Relaxed structures: Cs2Na2TiTe4

In Cs2Na2TiTe4, a fraction x of the Cs atoms was replaced by Rb. Every composition used one cell of 9 atoms with 2 of these sites, and the atoms and the lattice relaxed.

Cs2Na2TiTe4 (C222), relaxed in LDA (GPAW):
{"group": "C222", "cell": {"a": 7.013, "b": 14.24, "c": 6.866}, "sites": [["Cs", "4k", 0.25, 0.25, 0.2731], ["Na", "2a", 0, 0, 0], ["Na", "2c", 0, 0.5, 0.5], ["Te", "8l", 0.2097, 0.3882, 0.7914], ["Ti", "2b", 0, 0.5, 0]]}

Cs2Na2TiTe4 (C222), relaxed in r2SCAN+D3(BJ)-ATM (our DFT code):
{"group": "C222", "cell": {"a": 7.176, "b": 14.837, "c": 7.055}, "sites": [["Cs", "4k", 0.25, 0.25, 0.268], ["Na", "2a", 0, 0, 0], ["Na", "2c", 0, 0.5, 0.5], ["Te", "8l", 0.2087, 0.3928, 0.7918], ["Ti", "2b", 0, 0.5, 0]]}

CsRbNa2TiTe4 (P2), relaxed in PBEsol (our DFT code):
{"group": "P2", "cell": {"a": 7.137, "b": 7.048, "c": 7.953, "beta": 114.4}, "sites": [["Cs", "1b", 0, 0.2659, 0.5], ["Na", "1a", 0, 0.9895, 0], ["Na", "1c", 0.5, 0.4979, 0], ["Rb", "1d", 0.5, 0.759, 0.5], ["Te", "2e", 0.1926, 0.791, 0.7756], ["Te", "2e", 0.3925, 0.204, 0.2194], ["Ti", "1c", 0.5, 0.9977, 0]]}

CsRbNa2TiTe4 (P2), relaxed in LDA (GPAW):
{"group": "P2", "cell": {"a": 6.98, "b": 6.831, "c": 7.744, "beta": 114.32}, "sites": [["Cs", "1b", 0, 0.2745, 0.5], ["Na", "1a", 0, 0.9929, 0], ["Na", "1c", 0.5, 0.4984, 0], ["Rb", "1d", 0.5, 0.7427, 0.5], ["Te", "2e", 0.1873, 0.7888, 0.7718], ["Te", "2e", 0.3924, 0.2076, 0.2258], ["Ti", "1c", 0.5, 0.9987, 0]]}

CsRbNa2TiTe4 (P2), relaxed in r2SCAN+D3(BJ)-ATM (our DFT code):
{"group": "P2", "cell": {"a": 7.136, "b": 7.024, "c": 8.033, "beta": 113.92}, "sites": [["Cs", "1b", 0, 0.2709, 0.5], ["Na", "1a", 0, 0.9911, 0], ["Na", "1c", 0.5, 0.4978, 0], ["Rb", "1d", 0.5, 0.7517, 0.5], ["Te", "2e", 0.1928, 0.7888, 0.7802], ["Te", "2e", 0.3883, 0.2065, 0.2161], ["Ti", "1c", 0.5, 0.998, 0]]}

Rb2Na2TiTe4 (C222), relaxed in r2SCAN (our DFT code):
{"group": "C222", "cell": {"a": 7.124, "b": 14.78, "c": 7.096}, "sites": [["Na", "2a", 0, 0, 0], ["Na", "2c", 0, 0.5, 0.5], ["Rb", "4k", 0.25, 0.25, 0.244], ["Te", "8l", 0.2069, 0.3909, 0.7923], ["Ti", "2b", 0, 0.5, 0]]}

Rb2Na2TiTe4 (C222), relaxed in PBEsol (our DFT code):
{"group": "C222", "cell": {"a": 7.066, "b": 14.402, "c": 7.019}, "sites": [["Na", "2a", 0, 0, 0], ["Na", "2c", 0, 0.5, 0.5], ["Rb", "4k", 0.25, 0.25, 0.2469], ["Te", "8l", 0.2067, 0.3875, 0.7926], ["Ti", "2b", 0, 0.5, 0]]}

Rb2Na2TiTe4 (C222), relaxed in LDA (GPAW):
{"group": "C222", "cell": {"a": 6.901, "b": 14.051, "c": 6.776}, "sites": [["Na", "2a", 0, 0, 0], ["Na", "2c", 0, 0.5, 0.5], ["Rb", "4k", 0.25, 0.25, 0.2613], ["Te", "8l", 0.2103, 0.3848, 0.7893], ["Ti", "2b", 0, 0.5, 0]]}
